Relaxed crystal structures

CuSiO3 (Pnma), relaxed in r2SCAN:
{"group": "Pnma", "cell": {"a": 5.326, "b": 9.244, "c": 4.179}, "sites": [["Cu", "4a", 0, 0, 0], ["Si", "4c", 0.3225, 0.25, 0.9761], ["O", "4c", 0.073, 0.25, 0.7446], ["O", "8d", 0.2973, 0.0992, 0.1709]]}

Cu2SiO4 (I41/a), relaxed in r2SCAN:
{"group": "I4_1/a", "origin": 1, "cell": {"a": 9.362, "c": 3.554}, "sites": [["Cu", "8d", 0, 0.25, 0.625], ["Si", "4a", 0, 0, 0], ["O", "16f", 0.0899, 0.1204, 0.2389]]}

Cu2SiO4 (I-42m), relaxed in r2SCAN:
{"group": "I-42m", "cell": {"a": 5.066, "c": 6.215}, "sites": [["Cu", "4d", 0, 0.5, 0.25], ["Si", "2a", 0, 0, 0], ["O", "8i", 0.1884, 0.1884, 0.1487]]}
